Relaxed structures: Im-3m Li(100) on Pm-3m LaMg(100)

13 cells of Li(100) on 10 of LaMg(100), with [032] along [013]; the film is strained by +0.1% and +0.1% in the plane and +0.0% along its normal. The learned potential PET-MAD placed the film on the substrate, for up to three pairs of terminations. DFT then relaxed up to 6 Å on each side of the interface, with the rest of the substrate held and the rest of the film rigid, and the same atoms of each slab alone.

The interface (La30Li91Mg30), relaxed in r2SCAN+rVV10:
151
Lattice="3.9634 11.8903 0 -11.8903 3.9634 0 0 0 34.56" pbc="T T F"
La -7.931 3.962 6.549
La -3.967 3.962 6.549
La -0.004 3.962 6.549
La -7.931 7.925 6.549
La -3.967 7.925 6.549
La -0.004 7.925 6.549
La -7.931 11.889 6.549
La -3.967 11.889 6.549
La -0.004 11.889 6.549
La 3.96 11.889 6.549
Mg -5.947 1.981 8.393
Mg -1.983 1.981 8.393
Mg -9.91 5.945 8.393
Mg -5.947 5.945 8.393
Mg -1.983 5.944 8.393
Mg 1.98 5.945 8.393
Mg -5.947 9.908 8.393
Mg -1.983 9.908 8.393
Mg 1.98 9.908 8.393
Mg -5.947 13.871 8.393
La -0.005 0.001 10.362
La -7.932 3.964 10.362
La -3.968 3.964 10.362
La -0.005 3.964 10.362
La -7.932 7.928 10.362
La -3.968 7.928 10.362
La -0.005 7.928 10.362
La -7.932 11.891 10.362
La -3.968 11.891 10.362
La -0.005 11.891 10.362
Mg -1.88 5.902 12.238
Mg -6.047 5.995 12.233
Mg -1.959 1.905 12.287
Mg -9.914 5.897 12.291
Mg 1.97 6.002 12.295
Mg -5.974 9.982 12.277
Mg -1.991 10.036 12.259
Mg -1.978 13.738 12.264
Mg 2.108 9.922 12.403
Mg -6.079 13.85 12.396
La -3.991 3.975 13.867
La -3.938 7.918 13.876
La -7.892 3.911 14.04
La -0.042 7.98 14.075
La 0.045 3.882 14.189
La -7.982 8.011 14.167
La -3.972 11.887 14.342
La -0.011 11.877 14.347
La -0.048 0.097 14.516
La -7.868 11.782 14.526
Mg -2.073 5.925 15.875
Mg -5.881 5.964 15.866
Mg -5.701 2.304 16.204
Mg -2.241 9.603 16.242
Mg -2.353 2.495 16.335
Mg -9.46 5.867 16.323
Mg -5.592 9.337 16.349
Mg 1.825 9.687 16.34
Mg -5.75 14.114 16.347
Mg 1.54 5.995 16.354
Li 0.304 3.283 17.608
Li -7.773 3.938 17.636
Li -0.111 7.981 17.644
Li -8.233 8.485 17.59
Li -4.178 4.359 17.693
Li -3.718 7.526 17.747
Li -0.499 11.175 17.774
Li -3.375 12.565 17.756
Li -6.125 11.554 17.932
Li 2.286 12.213 17.965
Li -7.904 13.813 18.152
Li -1.329 5.504 18.429
Li -6.467 6.386 18.469
Li -10.87 4.498 18.739
Li -8.824 11.228 18.77
Li -4.523 1.622 19.06
Li -3.373 10.257 19.125
Li -1.928 3.022 19.494
Li -6.03 8.888 19.503
Li 1.388 9.841 19.514
Li -5.26 13.872 19.501
Li 1.155 5.227 19.578
Li -8.998 6.544 19.579
Li -6.437 3.759 19.925
Li -1.449 8.074 19.95
Li -3.912 5.873 20.031
Li -0.92 10.737 21.024
Li -5.854 11.297 21.04
Li 1.914 12.444 21.03
Li -2.977 12.987 21.04
Li 0.479 2.737 21.129
Li -7.891 13.85 21.079
Li 1.256 7.645 21.249
Li -8.381 9.03 21.179
Li -9.133 4.148 21.267
Li -1.375 5.483 21.328
Li -6.479 6.323 21.334
Li -4.09 3.344 21.392
Li -3.835 8.431 21.359
Li -1.808 3.157 23.004
Li -6.686 3.767 23.004
Li -11.564 4.377 23.004
Li 0.936 5.292 23.004
Li -3.942 5.901 23.004
Li -8.82 6.511 23.004
Li -1.198 8.036 23.004
Li -6.077 8.645 23.004
Li 1.545 10.17 23.004
Li -3.333 10.779 23.004
Li -8.211 11.389 23.004
Li -0.589 12.914 23.004
Li -5.467 13.523 23.004
Li -2.116 0.721 24.688
Li 0.628 2.855 24.688
Li -4.25 3.465 24.688
Li -9.128 4.075 24.688
Li -1.506 5.599 24.688
Li -6.384 6.209 24.688
Li 1.238 7.733 24.688
Li -3.64 8.343 24.688
Li -8.518 8.953 24.688
Li -0.896 10.477 24.688
Li -5.774 11.087 24.688
Li -3.03 13.221 24.688
Li -7.908 13.831 24.688
Li -1.812 3.165 26.363
Li -6.69 3.775 26.363
Li -11.568 4.385 26.363
Li 0.932 5.299 26.363
Li -3.946 5.909 26.363
Li -8.824 6.519 26.363
Li -1.202 8.043 26.363
Li -6.08 8.653 26.363
Li 1.542 10.178 26.363
Li -3.336 10.787 26.363
Li -8.214 11.397 26.363
Li -0.592 12.921 26.363
Li -5.47 13.531 26.363
Li -2.12 0.728 28.212
Li 0.624 2.862 28.212
Li -4.254 3.472 28.212
Li -9.133 4.082 28.212
Li -1.511 5.606 28.212
Li -6.389 6.216 28.212
Li 1.233 7.74 28.212
Li -3.645 8.35 28.212
Li -8.523 8.96 28.212
Li -0.901 10.484 28.212
Li -5.779 11.094 28.212
Li -3.035 13.228 28.212
Li -7.913 13.838 28.212

The strained slab of Im-3m Li(100) alone (Li91), relaxed in r2SCAN+rVV10:
91
Lattice="3.9634 11.8903 0 -11.8903 3.9634 0 0 0 24" pbc="T T F"
Li -2.116 0.716 6.791
Li 0.628 2.85 6.791
Li -4.25 3.46 6.791
Li -9.129 4.07 6.791
Li -1.507 5.594 6.791
Li -6.385 6.204 6.791
Li 1.237 7.728 6.791
Li -3.641 8.338 6.791
Li -8.519 8.948 6.791
Li -0.897 10.472 6.791
Li -5.775 11.082 6.791
Li -3.031 13.216 6.791
Li -7.909 13.826 6.791
Li -1.808 3.153 8.64
Li -6.686 3.763 8.64
Li -11.564 4.373 8.64
Li 0.936 5.287 8.64
Li -3.942 5.897 8.64
Li -8.82 6.507 8.64
Li -1.198 8.031 8.64
Li -6.076 8.641 8.64
Li 1.546 10.165 8.64
Li -3.332 10.775 8.64
Li -8.21 11.385 8.64
Li -0.588 12.909 8.64
Li -5.466 13.519 8.64
Li -2.111 0.71 10.316
Li 0.633 2.844 10.316
Li -4.245 3.454 10.316
Li -9.123 4.063 10.316
Li -1.501 5.588 10.316
Li -6.379 6.197 10.316
Li 1.243 7.722 10.316
Li -3.635 8.332 10.316
Li -8.513 8.941 10.316
Li -0.891 10.466 10.316
Li -5.77 11.075 10.316
Li -3.026 13.21 10.316
Li -7.904 13.82 10.316
Li -1.804 3.146 12.001
Li -6.682 3.756 12.001
Li -11.561 4.365 12.001
Li 0.94 5.28 12.001
Li -3.938 5.89 12.001
Li -8.817 6.5 12.001
Li -1.195 8.024 12.001
Li -6.073 8.634 12.001
Li 1.549 10.158 12.001
Li -3.329 10.768 12.001
Li -8.207 11.378 12.001
Li -0.585 12.902 12.001
Li -5.463 13.512 12.001
Li -2.112 0.709 13.685
Li 0.632 2.844 13.685
Li -4.246 3.453 13.685
Li -9.124 4.063 13.685
Li -1.502 5.588 13.685
Li -6.38 6.197 13.685
Li 1.242 7.722 13.685
Li -3.636 8.331 13.685
Li -8.514 8.941 13.685
Li -0.892 10.466 13.685
Li -5.77 11.075 13.685
Li -3.026 13.21 13.685
Li -7.904 13.819 13.685
Li -1.808 3.154 15.36
Li -6.686 3.764 15.36
Li -11.564 4.373 15.36
Li 0.936 5.288 15.36
Li -3.942 5.898 15.36
Li -8.82 6.507 15.36
Li -1.198 8.032 15.36
Li -6.076 8.642 15.36
Li 1.546 10.166 15.36
Li -3.332 10.776 15.36
Li -8.21 11.386 15.36
Li -0.588 12.91 15.36
Li -5.466 13.52 15.36
Li -2.116 0.716 17.209
Li 0.628 2.85 17.209
Li -4.25 3.46 17.209
Li -9.129 4.07 17.209
Li -1.507 5.594 17.209
Li -6.385 6.204 17.209
Li 1.237 7.728 17.209
Li -3.641 8.338 17.209
Li -8.519 8.948 17.209
Li -0.897 10.473 17.209
Li -5.775 11.082 17.209
Li -3.031 13.216 17.209
Li -7.909 13.826 17.209

The interface (La30Li91Mg30), relaxed in r2SCAN+rVV10:
151
Lattice="3.9634 11.8903 0 -11.8903 3.9634 0 0 0 35.84" pbc="T T F"
Mg -1.979 1.974 6.775
Mg -9.906 5.938 6.775
Mg -5.943 5.938 6.775
Mg -1.979 5.938 6.775
Mg -9.906 9.901 6.775
Mg -5.943 9.901 6.775
Mg -1.979 9.901 6.775
Mg 1.984 9.901 6.775
Mg -5.943 13.865 6.775
Mg -1.98 13.865 6.775
La -7.927 3.96 8.75
La -3.963 3.96 8.75
La 0 3.96 8.75
La -7.927 7.923 8.75
La -3.963 7.923 8.75
La 0 7.923 8.75
La -7.927 11.886 8.75
La -3.963 11.886 8.75
La 0 11.886 8.75
La -7.927 15.85 8.75
Mg -1.979 1.979 10.734
Mg -9.906 5.942 10.734
Mg -5.943 5.942 10.734
Mg -1.979 5.942 10.734
Mg -9.906 9.906 10.734
Mg -5.943 9.906 10.734
Mg -1.979 9.906 10.734
Mg 1.984 9.906 10.734
Mg -5.943 13.869 10.734
Mg -1.979 13.869 10.734
La -3.956 3.968 12.642
La -7.931 11.895 12.64
La -0.012 0.02 12.711
La -7.955 3.927 12.704
La 0.013 3.955 12.687
La -7.905 7.91 12.685
La -3.992 7.939 12.677
La -0.007 7.903 12.672
La -3.936 11.925 12.683
La 0.035 11.874 12.684
Mg -1.956 9.894 14.544
Mg -5.958 9.996 14.544
Mg -5.844 2.017 14.588
Mg -2.039 2.045 14.631
Mg -5.934 5.867 14.595
Mg -2.029 5.937 14.569
Mg -9.88 5.953 14.601
Mg 2.008 9.84 14.605
Mg -9.87 9.929 14.559
Mg -6.037 13.809 14.646
La 0.019 4.069 16.434
La -7.802 7.956 16.434
La -3.971 7.975 16.415
La -3.899 11.875 16.424
La -0.079 0.035 16.46
La -7.937 3.845 16.474
La -0.029 7.926 16.493
La -0.016 11.843 16.498
La -3.964 4.013 16.622
La -7.98 11.79 16.611
Li -6.161 14.083 18.43
Li -1.606 2.212 18.494
Li -6.381 5.797 18.536
Li -9.709 9.312 18.635
Li -2.231 5.799 18.732
Li 2.241 9.646 18.74
Li -5.583 2.209 18.805
Li -2.006 9.885 18.776
Li -6.06 10.265 18.772
Li -9.87 5.976 19.156
Li 0.275 7.101 19.54
Li -4.624 7.791 19.498
Li -4 12.618 19.511
Li 0.892 12.034 19.557
Li -7.887 3.54 20.17
Li -0.198 4.314 20.201
Li -7.403 8.1 20.205
Li 3.728 11.801 20.159
Li -4.744 5.112 20.544
Li -8.907 11.133 20.465
Li -3.068 2.774 20.682
Li -6.592 12.823 20.744
Li 0.253 9.586 20.8
Li -2.208 7.677 20.872
Li -4.179 10.212 20.921
Li -1.589 12.107 20.856
Li -7.454 5.757 22.089
Li -9.683 8.38 22.054
Li -0.374 2.157 22.152
Li -5.537 2.852 22.228
Li -10.052 3.574 22.213
Li 2.856 9.537 22.207
Li -2.357 5.108 22.28
Li -6.78 10.328 22.29
Li 0.332 7.059 22.392
Li -4.79 7.671 22.394
Li 0.918 12.115 22.428
Li -4.108 12.769 22.432
Li -1.916 9.91 22.621
Li -2.843 2.6 24.082
Li -7.721 3.21 24.082
Li -0.099 4.734 24.082
Li -4.977 5.344 24.082
Li -9.855 5.954 24.082
Li -2.233 7.478 24.082
Li -7.111 8.088 24.082
Li 0.511 9.612 24.082
Li -4.367 10.222 24.082
Li -9.245 10.832 24.082
Li 3.255 11.746 24.082
Li -1.623 12.356 24.082
Li -6.501 12.966 24.082
Li -0.406 2.298 25.767
Li -5.284 2.908 25.767
Li -10.162 3.517 25.767
Li -2.54 5.042 25.767
Li -7.418 5.651 25.767
Li 0.204 7.176 25.767
Li -4.674 7.786 25.767
Li -9.553 8.395 25.767
Li 2.948 9.31 25.767
Li -1.931 9.92 25.767
Li -6.809 10.53 25.767
Li 0.813 12.054 25.767
Li -4.065 12.664 25.767
Li -2.846 2.608 27.442
Li -7.724 3.218 27.442
Li -0.102 4.742 27.442
Li -4.98 5.352 27.442
Li -9.858 5.962 27.442
Li -2.236 7.486 27.442
Li -7.114 8.096 27.442
Li 0.508 9.62 27.442
Li -4.37 10.23 27.442
Li -9.248 10.84 27.442
Li 3.252 11.754 27.442
Li -1.627 12.364 27.442
Li -6.505 12.974 27.442
Li -0.411 2.305 29.29
Li -5.289 2.914 29.29
Li -10.167 3.524 29.29
Li -2.545 5.048 29.29
Li -7.423 5.658 29.29
Li 0.199 7.183 29.29
Li -4.679 7.792 29.29
Li -9.557 8.402 29.29
Li 2.943 9.317 29.29
Li -1.935 9.927 29.29
Li -6.813 10.536 29.29
Li 0.809 12.061 29.29
Li -4.069 12.671 29.29
